Relaxed surfaces of Mn5SiGa2 (Cmcm)

Miller indices refer to the conventional cell with roughly a = 12.4 Å, b = 7.2 Å, c = 5.0 Å. A slab's termination, or an adsorbate's site, needn't be the most stable one. Unless it was free, the lattice is the bulk crystal's, which may come from another functional.

A (001) slab (24 Ga, 60 Mn and 12 Si atoms), relaxed in r2SCAN with the first 32 atoms held:
96
Lattice="7.253 0 0 -0.0728 12.4264 0 0 0 27.9987" pbc="T T F"
Mn 3.537 2.122 12.133
Mn 0.053 4.091 12.128
Mn 7.128 8.335 12.133
Mn 3.643 10.304 12.128
Mn 1.691 0.048 13.377
Ga 4.339 0.025 13.377
Mn 6.43 1.458 13.377
Si 1.454 2.464 13.377
Ga 5.092 3.755 13.377
Mn 2.707 4.717 13.377
Ga 0.676 6.238 13.377
Mn 5.281 6.261 13.377
Mn 2.767 7.671 13.377
Si 5.044 8.677 13.377
Ga 1.43 9.968 13.377
Mn 6.297 10.931 13.377
Mn 3.537 2.122 14.621
Mn 0.053 4.091 14.627
Mn 7.128 8.335 14.621
Mn 3.643 10.304 14.627
Mn 0.883 1.496 15.871
Ga 5.751 2.458 15.871
Si 2.136 3.749 15.871
Mn 4.413 4.755 15.871
Mn 1.899 6.166 15.871
Ga 6.504 6.188 15.871
Mn 4.473 7.709 15.871
Ga 2.088 8.671 15.871
Si 5.726 9.962 15.871
Mn 0.751 10.968 15.871
Ga 2.841 12.402 15.871
Mn 5.489 12.379 15.871
Mn 0.091 3.956 6.946
Mn 3.681 10.169 6.946
Mn 3.492 2.198 6.951
Mn 7.082 8.412 6.951
Ga 4.387 0.002 8.056
Ga 0.724 6.215 8.056
Ga 5.084 3.773 8.232
Ga 1.421 9.986 8.232
Si 1.448 2.443 8.421
Si 5.038 8.656 8.421
Mn 1.775 0.036 8.538
Mn 6.389 1.501 8.477
Mn 2.669 4.646 8.495
Mn 5.365 6.249 8.538
Mn 2.726 7.714 8.477
Mn 6.259 10.859 8.495
Mn 3.614 2.041 9.578
Mn 0.047 4.159 9.582
Mn -0.049 8.254 9.578
Mn 3.637 10.373 9.582
Mn 0.897 1.499 10.919
Ga 5.762 2.462 10.895
Si 2.14 3.73 10.89
Mn 4.419 4.738 10.867
Mn 1.872 6.154 10.852
Ga 6.503 6.186 10.938
Mn 4.487 7.712 10.919
Ga 2.099 8.675 10.895
Si 5.73 9.943 10.89
Mn 0.756 10.951 10.867
Ga 2.84 12.399 10.938
Mn 5.462 12.367 10.852
Mn 3.527 2.119 17.134
Mn 0.056 4.082 17.134
Mn 7.117 8.332 17.134
Mn 3.646 10.295 17.134
Mn 1.683 0.059 18.323
Mn 6.421 1.469 18.336
Mn 2.693 4.711 18.293
Mn 5.273 6.272 18.323
Mn 2.758 7.682 18.336
Mn 6.283 10.925 18.293
Ga 4.309 0.021 18.352
Si 1.462 2.494 18.421
Ga 5.083 3.748 18.368
Ga 0.646 6.234 18.352
Si 5.052 8.708 18.421
Ga 1.421 9.961 18.368
Mn 3.561 2.079 19.762
Mn -0.022 4.134 19.789
Mn 7.151 8.292 19.762
Mn 3.568 10.347 19.789
Mn 1.876 6.175 20.648
Mn 5.466 12.388 20.648
Mn 0.877 1.503 20.701
Si 2.143 3.77 20.743
Mn 4.422 4.749 20.716
Mn 4.467 7.717 20.701
Si 5.733 9.983 20.743
Mn 0.759 10.962 20.716
Ga 5.742 2.443 20.927
Ga 2.079 8.656 20.927
Ga 6.506 6.211 20.97
Ga 2.843 12.424 20.97

A (001) slab (24 Ga, 60 Mn and 12 Si atoms, net moment 0.3 μB), relaxed in r2SCAN:
96
Lattice="7.253 0 0 -0.0728 12.4264 0 0 0 29.2485" pbc="T T F"
Mn 3.525 2.173 6.979
Mn 0.123 3.997 6.964
Ga 4.276 12.407 8.122
Ga 5.085 3.8 8.203
Ga 0.739 6.228 8.152
Ga 1.444 9.966 8.328
Si 1.438 2.424 8.399
Mn 6.354 1.504 8.452
Mn 2.66 4.642 8.513
Si 5.065 8.677 8.518
Mn 6.326 10.934 8.538
Mn 1.759 0.023 8.569
Mn 5.36 6.266 8.568
Mn 2.795 7.676 8.561
Mn -0.021 8.232 9.448
Mn 3.638 10.39 9.463
Mn 3.588 2.098 9.607
Mn 0.018 4.12 9.604
Si 5.735 9.926 10.801
Mn 0.889 1.492 10.932
Ga 5.75 2.452 10.92
Si 2.124 3.743 10.918
Mn 4.421 4.742 10.88
Mn 1.888 6.162 10.892
Ga 6.517 6.187 10.939
Ga 2.108 8.688 10.885
Mn 0.761 10.962 10.895
Ga 2.85 12.408 10.93
Mn 5.461 12.362 10.876
Mn 4.498 7.717 10.957
Mn 0.047 4.086 12.15
Mn 7.124 8.351 12.106
Mn 3.674 10.31 12.104
Mn 3.516 2.135 12.157
Mn 1.688 0.049 13.387
Ga 4.336 0.034 13.39
Mn 6.426 1.459 13.406
Si 1.446 2.464 13.395
Ga 5.084 3.751 13.381
Mn 2.701 4.72 13.389
Ga 0.669 6.241 13.387
Mn 5.277 6.259 13.391
Mn 2.767 7.673 13.389
Si 5.051 8.672 13.397
Ga 1.439 9.966 13.357
Mn 6.299 10.931 13.372
Mn 3.529 2.133 14.627
Mn 0.042 4.08 14.633
Mn 7.138 8.346 14.615
Mn 3.651 10.294 14.622
Mn 0.755 10.967 15.842
Mn 0.881 1.495 15.876
Ga 5.741 2.46 15.892
Si 2.129 3.754 15.851
Mn 4.413 4.753 15.859
Mn 1.903 6.167 15.857
Ga 6.511 6.186 15.861
Mn 4.479 7.706 15.859
Ga 2.096 8.675 15.867
Si 5.734 9.963 15.854
Ga 2.844 12.393 15.859
Mn 5.492 12.377 15.862
Mn 3.506 2.116 17.144
Mn 0.056 4.075 17.143
Mn 7.134 8.341 17.099
Mn 3.664 10.292 17.091
Ga 4.33 0.019 18.318
Mn 2.683 4.709 18.292
Ga 0.663 6.239 18.309
Si 5.056 8.683 18.33
Ga 1.43 9.974 18.328
Mn 6.291 10.934 18.317
Mn 1.719 0.064 18.372
Mn 6.419 1.464 18.354
Si 1.445 2.5 18.447
Ga 5.072 3.738 18.363
Mn 5.292 6.264 18.357
Mn 2.759 7.684 18.368
Mn 7.162 8.307 19.644
Mn 3.593 10.329 19.642
Mn 3.542 2.036 19.786
Mn 7.201 4.194 19.801
Mn 0.854 1.493 20.71
Si 2.115 3.749 20.73
Mn 4.385 4.751 20.687
Mn 1.82 6.16 20.681
Mn 4.52 7.785 20.735
Mn 5.421 12.403 20.68
Si 5.742 10.002 20.85
Mn 0.827 10.923 20.797
Ga 5.736 2.46 20.92
Ga 2.096 8.627 21.045
Ga 2.904 0.02 21.127
Ga 6.441 6.198 21.096
Mn 7.057 8.43 22.284
Mn 3.655 10.253 22.27

A (100) slab (16 Ga, 40 Mn and 8 Si atoms), relaxed in r2SCAN:
64
Lattice="4.9875 0 0 0 14.3516 0 0 0 25.6312" pbc="T T F"
Ga 1.247 2.135 7.099
Ga 3.741 4.94 7.097
Ga 1.247 9.311 7.099
Ga 3.741 12.116 7.097
Mn 2.505 7.124 7.606
Mn 4.976 7.124 7.606
Mn 2.505 14.3 7.606
Mn 4.976 14.3 7.606
Mn 3.741 2.633 8.129
Mn 3.741 9.809 8.129
Mn 1.247 4.407 8.226
Mn 1.247 11.583 8.226
Si 1.247 6.412 9.635
Si 1.247 13.588 9.635
Si 3.741 0.676 9.678
Mn 1.247 1.82 9.694
Mn 3.741 5.256 9.663
Si 3.741 7.852 9.678
Mn 1.247 8.996 9.694
Mn 3.741 12.431 9.663
Mn 3.741 2.66 11.09
Mn 1.247 4.4 11.12
Mn 3.741 9.836 11.09
Mn 1.247 11.576 11.12
Mn 2.498 7.114 11.659
Mn 4.983 7.114 11.659
Mn 2.498 14.29 11.659
Mn 4.983 14.29 11.659
Ga 1.247 2.11 12.22
Ga 3.741 4.914 12.21
Ga 1.247 9.286 12.22
Ga 3.741 12.09 12.21
Ga 3.741 1.356 13.411
Ga 1.247 5.727 13.421
Ga 3.741 8.532 13.411
Ga 1.247 12.903 13.421
Mn 0.004 3.527 13.972
Mn 2.49 3.527 13.972
Mn 0.004 10.703 13.972
Mn 2.49 10.703 13.972
Mn 1.247 0.805 14.541
Mn 3.741 6.241 14.511
Mn 1.247 7.981 14.541
Mn 3.741 13.417 14.511
Mn 3.741 1.645 15.937
Mn 3.741 8.821 15.937
Si 1.247 2.79 15.953
Si 3.741 4.229 15.996
Mn 1.247 5.386 15.968
Si 1.247 9.966 15.953
Si 3.741 11.405 15.996
Mn 1.247 12.562 15.968
Mn 3.741 6.235 17.405
Mn 3.741 13.411 17.405
Mn 1.247 0.833 17.503
Mn 1.247 8.009 17.503
Mn 0.012 3.517 18.025
Mn 2.482 3.517 18.025
Mn 0.012 10.693 18.025
Mn 2.482 10.693 18.025
Ga 3.741 1.331 18.532
Ga 1.247 5.701 18.534
Ga 3.741 8.507 18.532
Ga 1.247 12.877 18.534

A (110) slab (8 Ga, 20 Mn and 4 Si atoms, net moment 3.6 μB), relaxed in r2SCAN with the first 12 atoms held:
32
Lattice="4.9875 0 0 0 7.253 0 0 0 25.2959" pbc="T T F"
Si 1.247 2.136 10.937
Ga 3.741 5.092 10.943
Mn 0.003 0.053 11.279
Mn 2.491 0.053 11.279
Mn 3.741 2.707 11.905
Mn 1.247 4.413 11.943
Ga 3.741 0.676 13.426
Mn 1.247 1.899 13.353
Mn 3.741 5.281 13.448
Ga 1.247 6.504 13.376
Mn 3.741 2.767 14.859
Mn 1.247 4.473 14.897
Ga 1.247 2.879 7.026
Ga 3.741 4.389 7.071
Mn 1.247 5.591 7.173
Mn 3.741 1.724 7.279
Mn 1.247 0.95 8.71
Mn 3.741 6.393 8.667
Mn 2.499 3.531 9.278
Mn 4.982 3.531 9.278
Si 3.741 1.439 9.663
Ga 1.247 5.769 9.651
Mn 2.498 7.129 15.549
Mn 4.983 7.129 15.549
Ga 1.247 2.126 15.825
Si 3.741 5.01 15.825
Si 1.247 5.742 17.322
Ga 3.741 1.408 17.356
Mn 2.498 3.633 17.548
Mn 4.983 3.633 17.548
Mn 1.247 0.847 18.032
Mn 3.741 6.187 17.993

A (201) slab (24 Ga, 60 Mn and 12 Si atoms), relaxed in r2SCAN:
96
Lattice="8.8023 0 0 -2.886 13.0754 0 0 0 25.8354" pbc="T T F"
Mn 0.984 2.688 7.454
Mn 3.942 9.225 7.454
Ga 5.038 0.353 7.748
Mn 7.678 0.459 7.676
Ga -0.806 6.891 7.748
Mn 1.834 6.997 7.676
Si 1.286 0.316 7.941
Si 4.244 6.854 7.941
Mn 6.13 5.237 8.075
Mn 0.286 11.774 8.075
Mn 3.059 4.599 8.219
Mn 6.018 11.137 8.219
Ga 7.395 3.03 8.302
Ga 1.551 9.568 8.302
Mn 3.048 1.645 9.064
Mn 0.314 4.806 9.11
Mn 6.006 8.183 9.064
Mn 3.272 11.344 9.11
Ga 4.889 3.359 9.478
Ga -0.955 9.896 9.478
Mn 6.264 1.218 9.713
Mn 0.419 7.755 9.713
Mn 0.229 1.943 10.027
Mn 3.188 8.48 10.027
Si 2.183 6.121 10.104
Si 5.141 12.659 10.104
Mn 4.623 5.844 10.202
Mn -1.221 12.382 10.202
Ga 7.186 6.205 10.339
Ga 1.342 12.742 10.339
Mn 2.414 3.849 10.931
Mn 5.372 10.387 10.931
Mn 7.031 3.773 11.034
Mn 1.187 10.311 11.034
Ga 2.229 1.437 11.587
Mn 4.78 1.852 11.608
Ga 5.187 7.974 11.587
Mn -1.065 8.39 11.608
Si 7.197 1.535 11.981
Mn 0.334 5.72 11.969
Si 1.353 8.072 11.981
Mn 3.292 12.258 11.969
Mn 3.231 6.449 12.244
Mn -2.613 12.987 12.244
Ga 4.63 4.31 12.272
Ga -1.214 10.848 12.272
Mn 0.272 2.911 12.881
Mn 3.23 9.449 12.881
Mn 6.353 6.04 12.954
Mn 0.509 12.578 12.954
Mn 3.394 2.501 13.592
Ga 1.995 4.64 13.564
Mn 6.352 9.039 13.592
Ga 4.953 11.178 13.564
Si 5.272 0.879 13.854
Mn 6.291 3.231 13.866
Si -0.572 7.416 13.854
Mn 0.447 9.769 13.866
Mn 7.69 0.561 14.227
Ga 1.438 0.976 14.248
Mn 1.846 7.099 14.227
Ga 4.396 7.514 14.248
Mn -0.406 5.178 14.802
Mn 2.552 11.716 14.802
Mn 4.211 5.102 14.905
Mn -1.633 11.639 14.905
Ga -0.561 2.746 15.497
Ga 2.397 9.284 15.497
Mn 2.002 3.107 15.633
Mn 4.96 9.644 15.633
Si 4.442 2.83 15.731
Si -1.402 9.368 15.731
Mn 3.437 0.471 15.808
Mn 6.396 7.008 15.808
Mn 6.206 1.196 16.123
Mn 0.362 7.733 16.123
Ga 1.736 5.592 16.357
Ga 4.694 12.13 16.357
Mn 6.311 4.145 16.725
Mn 0.467 10.682 16.725
Mn 0.619 0.768 16.772
Mn 3.577 7.306 16.772
Ga -0.77 5.921 17.533
Ga 2.188 12.458 17.533
Mn 3.566 4.352 17.617
Mn -2.279 10.889 17.617
Mn 0.495 3.714 17.761
Mn 3.453 10.252 17.761
Si 2.381 2.097 17.895
Si 5.339 8.635 17.895
Ga 7.431 2.06 18.087
Ga 1.587 8.598 18.087
Mn 4.791 1.954 18.159
Mn -1.053 8.491 18.159
Mn 5.641 6.263 18.381
Mn -0.203 12.801 18.381
